Relaxed crystal structures

Y12Ni6Zn (Im-3), relaxed in r2SCAN:
{"group": "Im-3", "cell": {"a": 9.677}, "sites": [["Y", "24g", 0, 0.1872, 0.3015], ["Ni", "12e", 0.1213, 0, 0.5], ["Zn", "2a", 0, 0, 0]]}

La12Ni6Sb (Im-3), relaxed in r2SCAN:
{"group": "Im-3", "cell": {"a": 10.244}, "sites": [["La", "24g", 0, 0.1816, 0.3132], ["Ni", "12e", 0.1245, 0, 0.5], ["Sb", "2a", 0, 0, 0]]}

Pr12MgNi6 (Im-3), relaxed in r2SCAN:
{"group": "Im-3", "cell": {"a": 10.166}, "sites": [["Pr", "24g", 0, 0.1868, 0.3095], ["Mg", "2a", 0, 0, 0], ["Ni", "12e", 0.1185, 0, 0.5]]}
